Relaxed structures from a DFT study of the aqueous oxidation of the Si-H bond of Si(OSiH3)(SiH3)(OH)-H (a cluster model of silicon with oxygen) by H2O2; 3 further explicit waters, multistep oxidation

They can include metastable forms and fragments. Learned potentials proposed many of the starting structures.

The reactants' complex (16 H, 7 O and 3 Si atoms, singlet), relaxed in B3LYP-D4 in a continuum of water:
26
pbc="F F F"
O -1.511 0.255 -0.654
Si -0.93 -1.287 -0.588
Si -0.334 -1.917 -2.765
O 0.43 -1.345 0.368
Si 0.809 -1.696 1.949
H -1.943 -2.166 0.051
O 1.107 2.331 -0.454
O 0.121 2.258 -1.501
O -2.437 1.21 1.611
O 0.081 2.048 2.1
O 2.565 0.128 -0.844
H -1.947 0.627 0.175
H 0.193 -3.306 -2.762
H -1.52 -1.853 -3.659
H 0.717 -1.005 -3.287
H 1.971 -0.861 2.324
H 1.16 -3.131 2.06
H -0.354 -1.394 2.816
H 0.443 2.175 1.19
H -0.496 1.545 -1.185
H -3.043 1.96 1.52
H 1.917 -0.506 -0.473
H -1.565 1.602 1.884
H 0.217 2.896 2.548
H 1.704 1.55 -0.645
H 2.646 -0.118 -1.779

The products' complex (16 H, 7 O and 3 Si atoms, singlet), relaxed in B3LYP-D4 in a continuum of water:
26
pbc="F F F"
O -0.7 0.264 1.344
Si -0.814 -1.092 0.41
Si -2.143 -2.741 1.399
O -1.545 -0.61 -0.976
Si -1.431 -0.21 -2.568
H 1.449 -1.104 0.05
O 0.671 -1.719 0.122
O 2.65 0.11 0.065
O -0.643 2.654 -0.05
O 1.597 2.039 -1.488
O 1.638 0.688 2.559
H 0.122 0.389 1.898
H -3.522 -2.231 1.616
H -1.58 -3.147 2.715
H -2.221 -3.946 0.53
H -2.411 -1.02 -3.33
H -1.747 1.228 -2.735
H -0.063 -0.481 -3.07
H 2.136 2.842 -1.555
H 3.554 -0.109 -0.206
H -0.76 1.817 0.458
H 0.779 2.315 -1
H 2.342 0.842 -0.537
H -1.428 2.718 -0.614
H 1.899 0.019 3.21
H 2.17 0.487 1.753

An intermediate (16 H, 7 O and 3 Si atoms, singlet), relaxed in B3LYP-D4 in a continuum of water:
26
pbc="F F F"
O -0.76 -1.685 0.134
Si -1.237 -0.128 -0.38
Si -0.214 1.812 0.498
O -2.498 -0.011 0.838
Si -4.048 0.488 0.891
H -2.165 -0.104 -1.544
O 0.205 -0.2 -1.598
O 0.097 -1.324 -2.521
O 2.56 -0.574 -0.838
O 1.763 -2.118 1.044
O 3.813 1.523 0.069
H -1.394 -2.074 0.756
H 0.185 1.563 1.914
H 0.989 2.346 -0.201
H -1.216 2.916 0.526
H -4.838 -0.056 -0.248
H -4.151 1.972 0.842
H -4.666 0.022 2.159
H 1.59 -0.325 -1.171
H 0.013 -2.083 -1.91
H 1.997 -3.052 0.933
H 3.033 0.254 -0.492
H 3.209 2.283 0.104
H 2.383 -1.209 -0.053
H 4.537 1.805 -0.514
H 0.814 -2.042 0.761

An intermediate (16 H, 7 O and 3 Si atoms, singlet), relaxed in B3LYP-D4 in a continuum of water:
26
pbc="F F F"
O 0.629 0.787 -1.346
Si 0.236 0.981 0.69
Si -1.237 2.673 -0.024
O -0.3 -0.612 0.669
Si -1.687 -1.331 1.215
H 1.705 1.075 0.779
O 0.666 0.555 3.283
O -0.13 1.369 2.364
O -1.393 -0.471 -2.622
O 1.773 -2.412 0.065
O 2.864 -0.643 -1.7
H -2.22 -0.107 -2.265
H -2.093 2.17 -1.132
H -0.448 3.821 -0.548
H -2.13 3.185 1.049
H -1.554 -1.711 2.641
H -1.908 -2.546 0.399
H -2.831 -0.4 1.056
H 1.263 1.22 3.669
H 2.935 -1.049 -2.578
H 1.474 0.286 -1.537
H -1.425 -1.414 -2.397
H 1.042 -1.809 0.324
H 2.278 -2.556 0.88
H -0.091 0.312 -1.842
H 2.584 -1.373 -1.093
